Relaxed structures: RbCoF3

In RbCoF3, one Co atom in 6 was replaced by Fe or Cu. All runs used one cell of 30 atoms, in which the atoms and the lattice relaxed.

RbCoF3 (P4/mmm), spin-polarized, relaxed in PBEsol:
{"group": "P4/mmm", "cell": {"a": 4.06, "c": 4.119}, "sites": [["Co", "1d", 0.5, 0.5, 0.5], ["F", "1c", 0.5, 0.5, 0], ["F", "2e", 0, 0.5, 0.5], ["Rb", "1a", 0, 0, 0]]}

Fe substituting for Co in RbCoF3 (P4/mmm), 1 in 6, spin-polarized, relaxed in PBEsol:
{"group": "Cmmm", "cell": {"a": 5.756, "b": 17.268, "c": 8.254}, "sites": [["Co", "2b", 0, 0.5, 0], ["Co", "4i", 0, 0.1664, 0], ["Co", "4j", 0, 0.1668, 0.5], ["F", "4e", 0.25, 0.25, 0], ["F", "4f", 0.25, 0.25, 0.5], ["F", "4l", 0, 0.5, 0.2547], ["F", "8n", 0, 0.1658, 0.2501], ["F", "8p", 0.2487, 0.417, 0], ["F", "8q", 0.248, 0.4178, 0.5], ["Fe", "2c", 0, 0.5, 0.5], ["Rb", "4k", 0, 0, 0.246], ["Rb", "8n", 0, 0.3316, 0.2482]]}

Cu substituting for Co in RbCoF3 (P4/mmm), 1 in 6, spin-polarized, relaxed in PBEsol:
{"group": "Cmmm", "cell": {"a": 5.727, "b": 17.186, "c": 8.31}, "sites": [["Co", "2b", 0, 0.5, 0], ["Co", "4i", 0, 0.1675, 0], ["Co", "4j", 0, 0.1682, 0.5], ["Cu", "2c", 0, 0.5, 0.5], ["F", "4e", 0.25, 0.25, 0], ["F", "4f", 0.25, 0.25, 0.5], ["F", "4l", 0, 0.5, 0.2349], ["F", "8n", 0, 0.1681, 0.25], ["F", "8p", 0.247, 0.0845, 0], ["F", "8q", 0.2448, 0.0856, 0.5], ["Rb", "4k", 0, 0, 0.2533], ["Rb", "8n", 0, 0.3351, 0.2509]]}
